Relaxed crystal structures

Ni2Fe3GaO8 (R3m), relaxed in r2SCAN+U:
{"group": "R3m", "cell": {"a": 5.932, "c": 14.539}, "sites": [["Ni", "3a", 0, 0, 0], ["Ni", "3a", 0, 0, 0.6273], ["Ga", "3a", 0, 0, 0.3803], ["Fe", "9b", 0.4979, 0.5021, 0.5034], ["O", "3a", 0, 0, 0.2489], ["O", "3a", 0, 0, 0.7628], ["O", "9b", 0.1602, 0.8398, 0.0883], ["O", "9b", 0.8426, 0.1574, 0.9119]]}

Li3Ni2Fe3O8 (P4332), relaxed in r2SCAN+U:
{"group": "P4_332", "cell": {"a": 8.338}, "sites": [["Ni", "4a", 0.125, 0.125, 0.125], ["Ni", "4b", 0.625, 0.625, 0.625], ["Fe", "12d", 0.125, 0.3745, 0.8755], ["Li", "12d", 0.125, 0.6249, 0.6251], ["O", "8c", 0.3829, 0.3829, 0.3829], ["O", "24e", 0.1173, 0.1248, 0.3765]]}

Li2NiFe2O5 (P-1), relaxed in r2SCAN+U:
{"group": "P-1", "cell": {"a": 5.1, "b": 5.902, "c": 6.616, "alpha": 77.06, "beta": 82.37, "gamma": 106.85}, "sites": [["Ni", "1a", 0, 0, 0], ["Ni", "1c", 0, 0.5, 0], ["Fe", "2i", 0.5943, 0.1925, 0.7998], ["Fe", "2i", 0.198, 0.3925, 0.601], ["Li", "2i", 0.6052, 0.7049, 0.7995], ["Li", "2i", 0.1978, 0.9042, 0.5966], ["O", "2i", 0.2969, 0.3488, 0.89], ["O", "2i", 0.8995, 0.5381, 0.6984], ["O", "2i", 0.4984, 0.7388, 0.4892], ["O", "2i", 0.1011, 0.9361, 0.2992], ["O", "2i", 0.6939, 0.1491, 0.0907]]}

Li4Ni2Fe3CrO10 (P-1), relaxed in r2SCAN+U:
{"group": "P-1", "cell": {"a": 5.111, "b": 5.904, "c": 6.538, "alpha": 77.02, "beta": 82.98, "gamma": 107.25}, "sites": [["Fe", "1a", 0, 0, 0], ["Cr", "1c", 0, 0.5, 0], ["Ni", "2i", 0.5969, 0.1961, 0.7989], ["Fe", "2i", 0.2021, 0.3935, 0.5913], ["Li", "2i", 0.5988, 0.714, 0.7947], ["Li", "2i", 0.2101, 0.9097, 0.5893], ["O", "2i", 0.2807, 0.3489, 0.8993], ["O", "2i", 0.9093, 0.5426, 0.7024], ["O", "2i", 0.5, 0.7348, 0.4971], ["O", "2i", 0.0932, 0.9398, 0.2946], ["O", "2i", 0.7144, 0.1572, 0.0904]]}

Li6Ni3Fe5CrO15 (P-1), relaxed in r2SCAN+U:
{"group": "P-1", "cell": {"a": 7.785, "b": 8.821, "c": 8.877, "alpha": 113, "beta": 105.11, "gamma": 86.08}, "sites": [["Ni", "1a", 0, 0, 0], ["Ni", "1f", 0.5, 0, 0.5], ["Ni", "2i", 0.167, 0.3337, 0.1662], ["Ni", "2i", 0.5004, 0.3983, 0.0964], ["Cr", "2i", 0.3343, 0.664, 0.3315], ["Fe", "2i", 0.8295, 0.8612, 0.6287], ["Fe", "2i", 0.1693, 0.5241, 0.961], ["Fe", "2i", 0.4961, 0.2, 0.2907], ["Fe", "2i", 0.8297, 0.0613, 0.4283], ["Fe", "2i", 0.1653, 0.7286, 0.7695], ["Li", "2i", 0.0055, 0.2017, 0.8077], ["Li", "2i", 0.3411, 0.866, 0.1304], ["Li", "2i", 0.6711, 0.5342, 0.4649], ["Li", "2i", 0.0053, 0.4034, 0.5981], ["Li", "2i", 0.3396, 0.0746, 0.9329], ["Li", "2i", 0.6668, 0.7324, 0.2575], ["O", "2i", 0.75, 0.1037, 0.6418], ["O", "2i", 0.0845, 0.7634, 0.9746], ["O", "2i", 0.4149, 0.4366, 0.3127], ["O", "2i", 0.0771, 0.9577, 0.7755], ["O", "2i", 0.407, 0.6308, 0.1214], ["O", "2i", 0.7436, 0.2951, 0.4523], ["O", "2i", 0.0844, 0.1555, 0.5704], ["O", "2i", 0.4114, 0.8266, 0.9032], ["O", "2i", 0.7557, 0.4924, 0.242], ["O", "2i", 0.0799, 0.3561, 0.3797], ["O", "2i", 0.4136, 0.0219, 0.7111], ["O", "2i", 0.7513, 0.6927, 0.0474], ["O", "2i", 0.0904, 0.5681, 0.1788], ["O", "2i", 0.4237, 0.2346, 0.5124], ["O", "2i", 0.7495, 0.8977, 0.8385]]}

Li6Ni3Fe5CrO15 (P-1), relaxed in HSE06:
{"group": "P-1", "cell": {"a": 7.754, "b": 8.796, "c": 8.856, "alpha": 112.92, "beta": 105.16, "gamma": 86.1}, "sites": [["Ni", "1a", 0, 0, 0], ["Ni", "1f", 0.5, 0, 0.5], ["Ni", "2i", 0.1667, 0.3338, 0.1663], ["Ni", "2i", 0.5003, 0.3987, 0.0968], ["Cr", "2i", 0.3341, 0.6643, 0.3317], ["Fe", "2i", 0.8295, 0.8609, 0.628], ["Fe", "2i", 0.1697, 0.524, 0.9613], ["Fe", "2i", 0.4952, 0.2, 0.2903], ["Fe", "2i", 0.8294, 0.0615, 0.4276], ["Fe", "2i", 0.1653, 0.7283, 0.77], ["Li", "2i", 0.0053, 0.2015, 0.8081], ["Li", "2i", 0.3406, 0.866, 0.1307], ["Li", "2i", 0.6709, 0.5338, 0.465], ["Li", "2i", 0.0051, 0.4033, 0.5976], ["Li", "2i", 0.3396, 0.0748, 0.9325], ["Li", "2i", 0.6672, 0.7328, 0.2568], ["O", "2i", 0.7497, 0.1044, 0.6415], ["O", "2i", 0.0846, 0.7641, 0.9743], ["O", "2i", 0.4145, 0.437, 0.3124], ["O", "2i", 0.0772, 0.9575, 0.7754], ["O", "2i", 0.4064, 0.6309, 0.1219], ["O", "2i", 0.7437, 0.295, 0.4531], ["O", "2i", 0.085, 0.1543, 0.5694], ["O", "2i", 0.4116, 0.8258, 0.9019], ["O", "2i", 0.7565, 0.4917, 0.2414], ["O", "2i", 0.0796, 0.3552, 0.3795], ["O", "2i", 0.4134, 0.0211, 0.711], ["O", "2i", 0.7514, 0.6922, 0.0471], ["O", "2i", 0.0908, 0.5681, 0.1781], ["O", "2i", 0.4241, 0.2346, 0.512], ["O", "2i", 0.75, 0.8977, 0.8379]]}

Li6Ni3Fe5CrO15 (C2/c), relaxed in r2SCAN+U:
{"group": "C2/c", "cell": {"a": 5.129, "b": 14.442, "c": 15.497, "beta": 111.61}, "sites": [["Cr", "4e", 0, 0.4529, 0.25], ["Fe", "8f", -0.0003, 0.4536, 0.5844], ["Fe", "4e", 0, 0.8499, 0.25], ["Fe", "8f", -0.0005, 0.8499, 0.5836], ["Ni", "4e", 0, 0.2484, 0.25], ["Ni", "8f", 0.0004, 0.2477, 0.583], ["Li", "4e", 0, 0.6506, 0.25], ["Li", "8f", 0.0006, 0.6504, 0.5833], ["Li", "4e", 0, 0.051, 0.25], ["Li", "8f", 0.0013, 0.0511, 0.5831], ["O", "4d", 0.25, 0.25, 0.5], ["O", "8f", 0.2507, 0.2502, 0.1665], ["O", "8f", 0.2348, 0.4501, 0.1722], ["O", "8f", 0.2371, 0.4502, 0.505], ["O", "8f", 0.2352, 0.4511, 0.8367], ["O", "8f", 0.244, 0.8529, 0.1736], ["O", "8f", 0.2404, 0.851, 0.5062], ["O", "8f", 0.2407, 0.8506, 0.8391]]}
